Relaxed structures: C2/m Ni3Sn4(001) on I-43d Sc4C3(110)

3 cells of Ni3Sn4(001) on 2 of Sc4C3(110), with [110] along [1-1-1]; the film is strained by +2.8% and −3.2% in the plane and +0.1% along its normal. The learned potential PET-MAD placed the film on the substrate, for up to three pairs of terminations. DFT then relaxed up to 6 Å on each side of the interface, with the rest of the substrate held and the rest of the film rigid, and the same atoms of each slab alone.

The interface (54 C, 27 Ni, 72 Sc and 36 Sn atoms), relaxed in r2SCAN+rVV10:
189
Lattice="6.2301 0 0 2.0767 11.7476 0 0 0 50.4" pbc="T T F"
Sc 3.386 3.033 6.522
Sc 7.539 8.907 6.522
Sc 6.876 5.035 6.882
Sc 4.8 10.909 6.882
C 5.414 3.442 7.004
C 3.338 9.315 7.004
C 2.42 1.276 7.661
C 6.573 7.149 7.661
C 2.549 4.554 8.057
C 6.702 10.428 8.057
Sc 0.203 0.145 8.3
Sc 4.356 6.019 8.3
Sc 1.414 2.843 8.889
Sc 5.567 8.717 8.889
Sc 4.632 3.063 8.99
Sc 2.555 8.937 8.99
Sc 3.335 0.302 9.442
Sc 1.259 6.176 9.442
C 5.629 4.885 9.77
C 3.553 10.759 9.77
C 5.665 1.365 10.085
C 3.589 7.239 10.085
C 2.592 2.56 10.826
C 6.745 8.434 10.826
Sc 3.342 4.703 10.994
Sc 7.495 10.576 10.994
Sc 1.229 0.863 11.435
Sc 5.383 6.736 11.435
Sc 6.468 3.838 11.505
Sc 4.391 9.712 11.505
Sc 4.362 1.763 11.977
Sc 2.285 7.637 11.977
C 1.557 5.507 12.102
C 5.711 11.38 12.102
C 4.673 4.405 12.738
C 2.596 10.279 12.738
C 0.519 1.836 13.374
C 4.673 7.709 13.374
Sc 2.285 3.232 13.499
Sc 6.439 9.106 13.499
Sc 2.49 0 14.009
Sc 5.604 0 14.009
Sc 3.528 5.874 14.009
Sc 6.643 5.874 14.009
Sc 5.4 3.232 14.52
Sc 3.324 9.106 14.52
C 3.634 1.836 14.645
C 1.558 7.709 14.645
C 1.557 4.405 15.281
C 5.711 10.279 15.281
C 4.673 5.507 15.917
C 2.596 11.38 15.917
Sc 1.247 1.763 16.042
Sc 5.4 7.637 16.042
Sc 4.362 0.879 16.553
Sc 3.324 3.816 16.553
Sc 2.285 6.753 16.553
Sc 7.477 9.689 16.553
Sc 6.439 4.7 17.064
Sc 4.362 10.574 17.064
C 5.711 2.57 17.189
C 3.634 8.444 17.189
C 2.596 1.468 17.825
C 6.749 7.342 17.825
C 2.596 4.772 18.46
C 6.749 10.646 18.46
Sc 0.208 0.295 18.585
Sc 4.362 6.169 18.585
Sc 1.451 2.937 19.096
Sc 4.566 2.937 19.096
Sc 2.489 8.811 19.096
Sc 5.604 8.811 19.096
Sc 3.324 0.295 19.607
Sc 1.247 6.169 19.607
C 5.711 4.772 19.732
C 3.634 10.646 19.732
C 5.711 1.468 20.368
C 3.634 7.342 20.368
C 2.596 2.57 21.004
C 6.749 8.444 21.004
Sc 3.324 4.7 21.129
Sc 7.477 10.574 21.129
Sc 1.247 0.879 21.64
Sc 6.439 3.816 21.64
Sc 5.4 6.753 21.64
Sc 4.362 9.689 21.64
Sc 4.362 1.763 22.15
Sc 2.285 7.637 22.15
C 1.557 5.507 22.276
C 5.711 11.38 22.276
C 4.673 4.405 22.911
C 2.596 10.279 22.911
C 0.519 1.836 23.547
C 4.673 7.709 23.547
Sc 2.273 3.22 23.707
Sc 6.447 9.125 23.652
Sc 3.538 5.893 24.142
Sc 6.624 5.828 24.185
Sc 4.58 11.742 24.215
Sc 7.71 11.746 24.198
Sc 5.407 3.221 24.699
C 1.536 7.668 24.729
Sc 3.294 9.09 24.695
C 3.618 1.85 24.842
C 1.518 4.363 25.538
C 5.786 10.29 25.459
C 4.8 5.465 25.939
Sc 5.433 7.678 26.081
C 2.677 11.404 26.056
Sc 1.288 1.781 26.316
Sc 3.411 3.975 26.641
Sc 4.352 0.801 26.729
Sc 2.17 6.799 26.66
Sc 7.62 9.713 26.815
C 3.565 8.432 27.028
Sc 4.443 10.46 27.249
Sc 6.402 4.643 27.383
C 5.486 2.574 27.479
C 6.594 7.543 27.983
C 2.5 1.115 28.082
C 6.838 10.901 28.428
C 2.548 4.891 28.671
Sc 4.291 7.307 28.747
Sc 0.329 0.577 28.777
Sc 3.719 2.755 29.032
Ni 1.459 6.393 29.138
Ni 3.486 0.066 29.4
Sc 6.83 9.064 29.687
Ni 2.196 4.652 30.528
Sn 3.967 10.11 30.564
Sn 0.849 2.545 30.893
Sn 5.887 6.02 30.886
Sn 2.569 7.313 31.336
Sn 7.189 11.552 31.446
Sn 4.108 3.421 31.686
Ni 4.82 8.11 32.108
Ni 1.227 0.318 32.23
Ni 6.24 4.253 32.606
Sn 6.95 8.971 33.149
Sn 2.174 5.055 33.347
Sn 3.341 1.11 33.391
Sn 3.713 9.983 33.778
Sn 6.473 2.096 33.941
Sn 5.097 6.17 33.905
Ni 2.834 7.521 33.972
Ni 7.63 11.384 34.033
Ni 4.226 3.586 34.153
Ni 4.568 1.498 35.685
Ni 3.184 5.414 35.685
Ni 1.799 9.33 35.685
Sn 2.311 2.904 35.818
Sn 7.157 6.82 35.818
Sn 5.772 10.736 35.818
Sn 0.438 0.044 36.415
Sn 5.283 3.96 36.415
Sn 3.899 7.876 36.415
Ni 2.589 0.818 37.375
Ni 1.204 4.734 37.375
Ni 6.05 8.649 37.375
Sn 4.738 1.595 38.333
Sn 3.353 5.511 38.333
Sn 1.969 9.427 38.333
Sn 1.481 2.651 38.929
Sn 6.326 6.567 38.929
Sn 4.942 10.483 38.929
Ni 0.609 0.142 39.063
Ni 5.454 4.058 39.063
Ni 4.07 7.974 39.063
Ni 5.808 1.975 40.697
Ni 4.424 5.891 40.697
Ni 3.039 9.806 40.697
Sn 3.572 3.385 40.876
Sn 2.188 7.301 40.876
Sn 7.033 11.217 40.876
Sn 1.697 0.521 41.374
Sn 6.543 4.437 41.374
Sn 5.158 8.352 41.374
Ni 3.902 1.299 42.393
Ni 2.518 5.215 42.393
Ni 7.363 9.13 42.393
Sn 6.041 2.057 43.474
Sn 4.656 5.973 43.474
Sn 3.272 9.889 43.474
Ni 1.944 0.608 43.825
Ni 6.79 4.524 43.825
Ni 5.405 8.44 43.825
Sn 2.748 3.095 43.929
Sn 1.364 7.011 43.929
Sn 6.21 10.927 43.929

The slab of I-43d Sc4C3(110) alone (54 C and 72 Sc atoms), relaxed in r2SCAN+rVV10:
126
Lattice="6.2301 0 0 2.0767 11.7476 0 0 0 35.84" pbc="T T F"
Sc 3.386 3.033 6.583
Sc 7.539 8.907 6.583
Sc 6.876 5.035 6.943
Sc 4.8 10.909 6.943
C 5.414 3.442 7.065
C 3.338 9.315 7.065
C 2.42 1.276 7.722
C 6.573 7.149 7.722
C 2.549 4.554 8.118
C 6.702 10.428 8.118
Sc 0.203 0.145 8.361
Sc 4.356 6.019 8.361
Sc 1.414 2.843 8.95
Sc 5.567 8.717 8.95
Sc 4.632 3.063 9.05
Sc 2.555 8.937 9.05
Sc 3.335 0.302 9.503
Sc 1.259 6.176 9.503
C 5.629 4.885 9.831
C 3.553 10.759 9.831
C 5.665 1.365 10.146
C 3.589 7.239 10.146
C 2.592 2.56 10.887
C 6.745 8.434 10.887
Sc 3.342 4.703 11.055
Sc 7.495 10.576 11.055
Sc 1.229 0.863 11.496
Sc 5.383 6.736 11.496
Sc 6.468 3.838 11.566
Sc 4.391 9.712 11.566
Sc 4.362 1.763 12.038
Sc 2.285 7.637 12.038
C 1.557 5.507 12.163
C 5.711 11.38 12.163
C 4.673 4.405 12.799
C 2.596 10.279 12.799
C 0.519 1.836 13.434
C 4.673 7.709 13.434
Sc 2.285 3.232 13.56
Sc 6.439 9.106 13.56
Sc 2.49 0 14.07
Sc 5.604 0 14.07
Sc 3.528 5.874 14.07
Sc 6.643 5.874 14.07
Sc 5.4 3.232 14.581
Sc 3.324 9.106 14.581
C 3.634 1.836 14.706
C 1.558 7.709 14.706
C 1.557 4.405 15.342
C 5.711 10.279 15.342
C 4.673 5.507 15.978
C 2.596 11.38 15.978
Sc 1.247 1.763 16.103
Sc 5.4 7.637 16.103
Sc 4.362 0.879 16.614
Sc 3.324 3.816 16.614
Sc 2.285 6.753 16.614
Sc 7.477 9.689 16.614
Sc 6.439 4.7 17.125
Sc 4.362 10.574 17.125
C 5.711 2.57 17.25
C 3.634 8.444 17.25
C 2.596 1.468 17.885
C 6.749 7.342 17.885
C 2.596 4.772 18.521
C 6.749 10.646 18.521
Sc 0.208 0.295 18.646
Sc 4.362 6.169 18.646
Sc 1.451 2.937 19.157
Sc 4.566 2.937 19.157
Sc 2.489 8.811 19.157
Sc 5.604 8.811 19.157
Sc 3.324 0.295 19.668
Sc 1.247 6.169 19.668
C 5.711 4.772 19.793
C 3.634 10.646 19.793
C 5.711 1.468 20.429
C 3.634 7.342 20.429
C 2.596 2.57 21.065
C 6.749 8.444 21.065
Sc 3.324 4.7 21.19
Sc 7.477 10.574 21.19
Sc 1.247 0.879 21.701
Sc 6.439 3.816 21.701
Sc 5.4 6.753 21.701
Sc 4.362 9.689 21.701
Sc 4.362 1.763 22.211
Sc 2.285 7.637 22.211
C 1.557 5.507 22.336
C 5.711 11.38 22.336
C 4.673 4.405 22.972
C 2.596 10.279 22.972
C 0.519 1.836 23.608
C 4.673 7.709 23.608
Sc 6.44 9.145 23.706
Sc 2.283 3.209 23.776
Sc 3.546 5.841 24.22
Sc 6.647 5.844 24.208
Sc 4.569 11.707 24.293
Sc 7.696 11.739 24.255
Sc 3.263 9.107 24.735
Sc 5.377 3.18 24.763
C 1.516 7.729 24.793
C 3.599 1.795 24.909
C 1.685 4.502 25.515
C 5.77 10.262 25.689
C 4.714 5.565 26.114
Sc 5.425 7.742 26.055
C 2.666 11.257 26.059
Sc 1.246 1.708 26.34
Sc 2.259 6.713 26.633
Sc 4.37 0.862 26.806
Sc 3.495 3.887 26.864
Sc 7.629 9.589 26.911
C 5.652 2.694 27.052
Sc 6.542 4.72 27.237
C 3.542 8.414 27.275
Sc 4.268 10.492 27.37
C 6.614 7.176 27.872
C 2.507 1.65 28.169
Sc 4.497 6.709 28.439
C 2.693 5.239 28.576
C 3.699 1.745 28.819
Sc 5.796 2.134 29.043
Sc 1.434 6.646 29.54
Sc 2.553 3.49 29.701

The strained slab of C2/m Ni3Sn4(001) alone (27 Ni and 36 Sn atoms), relaxed in r2SCAN+rVV10:
63
Lattice="6.2301 0 0 2.0767 11.7476 0 0 0 26.88" pbc="T T F"
Sn 1.035 2.466 6.872
Sn 5.881 6.383 6.873
Sn 4.496 10.298 6.872
Ni 3.219 1.028 7
Ni 1.835 4.944 7
Ni 6.68 8.86 7
Sn 3.976 3.502 7.357
Sn 2.591 7.417 7.356
Sn 7.437 11.334 7.356
Ni 1.289 0.356 8.422
Ni 6.135 4.271 8.422
Ni 4.75 8.187 8.422
Sn 3.492 1.141 9.439
Sn 2.108 5.057 9.439
Sn 6.953 8.973 9.439
Sn 6.464 2.184 9.937
Sn 5.079 6.1 9.937
Sn 3.695 10.016 9.937
Ni 4.234 3.601 10.088
Ni 2.849 7.516 10.088
Ni 7.694 11.432 10.088
Ni 4.571 1.51 11.749
Ni 3.186 5.426 11.749
Ni 1.802 9.342 11.749
Sn 2.314 2.916 11.883
Sn 7.16 6.832 11.883
Sn 5.775 10.748 11.883
Sn 0.44 0.056 12.479
Sn 5.286 3.972 12.479
Sn 3.902 7.888 12.479
Ni 2.591 0.83 13.44
Ni 1.207 4.746 13.44
Ni 6.053 8.662 13.44
Sn 4.74 1.607 14.398
Sn 3.356 5.523 14.398
Sn 1.972 9.439 14.398
Sn 1.483 2.663 14.994
Sn 6.329 6.579 14.994
Sn 4.945 10.495 14.994
Ni 0.611 0.154 15.127
Ni 5.457 4.07 15.127
Ni 4.072 7.986 15.127
Ni 5.811 1.987 16.761
Ni 4.427 5.903 16.761
Ni 3.042 9.819 16.761
Sn 3.575 3.398 16.94
Sn 2.19 7.314 16.94
Sn 7.036 11.229 16.94
Sn 1.7 0.533 17.438
Sn 6.545 4.449 17.438
Sn 5.161 8.365 17.438
Ni 3.905 1.311 18.457
Ni 2.52 5.227 18.457
Ni 7.366 9.143 18.457
Sn 6.043 2.069 19.539
Sn 4.659 5.985 19.539
Sn 3.275 9.901 19.539
Ni 1.947 0.62 19.89
Ni 6.792 4.536 19.89
Ni 5.408 8.452 19.89
Sn 2.751 3.108 19.993
Sn 1.367 7.024 19.993
Sn 6.212 10.939 19.993

The interface (54 C, 27 Ni, 72 Sc and 36 Sn atoms), relaxed in r2SCAN+rVV10:
189
Lattice="6.2301 0 0 2.0767 11.7476 0 0 0 51.2" pbc="T T F"
Sc 1.478 2.599 6.69
Sc 5.631 8.473 6.69
Sc 4.275 0.554 6.985
Sc 2.198 6.428 6.985
C 5.859 1.999 7.418
C 3.782 7.873 7.418
C 2.622 1.504 8.089
C 6.776 7.377 8.089
C 2.661 4.795 8.503
C 6.814 10.669 8.503
Sc 0.372 0.299 8.745
Sc 4.526 6.173 8.745
Sc 4.585 2.975 8.982
Sc 2.508 8.849 8.982
Sc 1.463 3.024 9.39
Sc 5.616 8.898 9.39
Sc 3.33 0.227 9.788
Sc 1.253 6.101 9.788
C 5.693 4.737 10.009
C 3.616 10.611 10.009
C 5.703 1.443 10.53
C 3.626 7.316 10.53
C 2.549 2.607 11.247
C 6.702 8.481 11.247
Sc 3.385 4.689 11.284
Sc 7.539 10.563 11.284
Sc 1.235 0.864 11.803
Sc 6.439 3.796 11.845
Sc 5.389 6.737 11.803
Sc 4.363 9.669 11.845
Sc 4.362 1.763 12.308
Sc 2.285 7.637 12.308
C 1.557 5.507 12.433
C 5.711 11.38 12.433
C 4.673 4.405 13.069
C 2.596 10.279 13.069
C 0.519 1.836 13.704
C 4.673 7.709 13.704
Sc 2.285 3.232 13.83
Sc 6.439 9.106 13.83
Sc 2.49 0 14.34
Sc 5.604 0 14.34
Sc 3.528 5.874 14.34
Sc 6.643 5.874 14.34
Sc 5.4 3.232 14.851
Sc 3.324 9.106 14.851
C 3.634 1.836 14.976
C 1.558 7.709 14.976
C 1.557 4.405 15.612
C 5.711 10.279 15.612
C 4.673 5.507 16.248
C 2.596 11.38 16.248
Sc 1.247 1.763 16.373
Sc 5.4 7.637 16.373
Sc 4.362 0.879 16.884
Sc 3.324 3.816 16.884
Sc 2.285 6.753 16.884
Sc 7.477 9.689 16.884
Sc 6.439 4.7 17.395
Sc 4.362 10.574 17.395
C 5.711 2.57 17.52
C 3.634 8.444 17.52
C 2.596 1.468 18.155
C 6.749 7.342 18.155
C 2.596 4.772 18.791
C 6.749 10.646 18.791
Sc 0.208 0.295 18.916
Sc 4.362 6.169 18.916
Sc 1.451 2.937 19.427
Sc 4.566 2.937 19.427
Sc 2.489 8.811 19.427
Sc 5.604 8.811 19.427
Sc 3.324 0.295 19.938
Sc 1.247 6.169 19.938
C 5.711 4.772 20.063
C 3.634 10.646 20.063
C 5.711 1.468 20.699
C 3.634 7.342 20.699
C 2.596 2.57 21.335
C 6.749 8.444 21.335
Sc 3.324 4.7 21.46
Sc 7.477 10.574 21.46
Sc 1.247 0.879 21.971
Sc 6.439 3.816 21.971
Sc 5.4 6.753 21.971
Sc 4.362 9.689 21.971
Sc 4.362 1.763 22.481
Sc 2.285 7.637 22.481
C 1.557 5.507 22.606
C 5.711 11.38 22.606
C 4.673 4.405 23.242
C 2.596 10.279 23.242
C 0.519 1.836 23.878
C 4.673 7.709 23.878
Sc 6.446 9.094 23.982
Sc 2.302 3.212 24.099
Sc 5.549 0.033 24.543
Sc 3.524 5.849 24.454
Sc 6.639 5.832 24.517
Sc 4.564 11.723 24.545
C 1.597 7.671 25.022
Sc 3.275 9.144 24.998
Sc 5.347 3.268 25.128
C 3.67 1.77 25.209
C 5.628 10.138 25.744
C 1.651 4.484 25.852
C 4.723 5.489 26.253
C 2.539 11.347 26.334
Sc 5.322 7.649 26.427
Sc 1.261 1.788 26.549
Sc 2.39 6.711 26.871
Sc 7.452 9.637 27.204
Sc 4.507 0.963 27.328
Sc 3.432 3.852 27.413
Sc 4.283 10.58 27.47
C 5.775 2.826 27.621
Sc 6.426 5.007 27.618
C 3.567 8.428 27.764
C 6.786 7.413 28.088
C 2.583 1.704 28.297
C 6.099 10.615 28.794
C 2.234 4.972 29.022
Sc 1.008 2.864 29.337
Sc 5.298 8.446 29.314
Sc 2.158 7.252 29.532
Sc 2.922 0.379 29.938
Sn 7.63 10.188 30.384
Sn 3.397 4.942 30.939
Sn 5.083 1.403 31.459
Ni 5.683 3.843 31.524
Ni 4.202 7.413 31.545
Ni 2.994 11.689 31.553
Sn 6.404 6.251 31.841
Sn 4.843 9.917 32.071
Sn 1.596 2.352 32.156
Ni 2.344 6.844 32.858
Ni 7.077 10.946 32.931
Ni 3.769 3.129 32.963
Sn 5.914 3.9 34.009
Sn 4.465 7.689 34.042
Sn 3.078 11.61 34.028
Sn 7.495 8.783 34.31
Sn 4.015 0.976 34.493
Sn 2.656 4.894 34.486
Ni 6.66 6.327 34.623
Ni 1.811 2.386 34.707
Ni 5.263 10.189 34.666
Ni 2.149 0.293 36.304
Ni 0.764 4.209 36.304
Ni 5.61 8.125 36.304
Sn 6.122 1.699 36.437
Sn 4.737 5.615 36.437
Sn 3.353 9.531 36.437
Sn 2.864 2.755 37.034
Sn 1.48 6.671 37.034
Sn 6.325 10.587 37.034
Ni 5.015 3.529 37.994
Ni 3.631 7.444 37.994
Ni 2.246 11.36 37.994
Sn 2.318 0.39 38.952
Sn 0.934 4.306 38.952
Sn 5.78 8.222 38.952
Sn 5.291 1.446 39.548
Sn 3.907 5.362 39.548
Sn 2.522 9.278 39.548
Ni 3.035 2.853 39.682
Ni 1.651 6.769 39.682
Ni 6.496 10.685 39.682
Ni 3.389 0.77 41.316
Ni 2.005 4.686 41.316
Ni 6.85 8.601 41.316
Sn 1.153 2.18 41.495
Sn 5.998 6.096 41.495
Sn 4.614 10.012 41.495
Sn 4.123 3.232 41.993
Sn 2.739 7.147 41.993
Sn 7.585 11.063 41.993
Ni 1.483 0.094 43.012
Ni 6.328 4.01 43.012
Ni 4.944 7.925 43.012
Sn 3.621 0.852 44.093
Sn 2.237 4.768 44.093
Sn 7.083 8.684 44.093
Ni 4.37 3.319 44.444
Ni 2.986 7.235 44.444
Ni 7.832 11.151 44.444
Sn 6.559 1.89 44.548
Sn 5.175 5.806 44.548
Sn 3.79 9.722 44.548
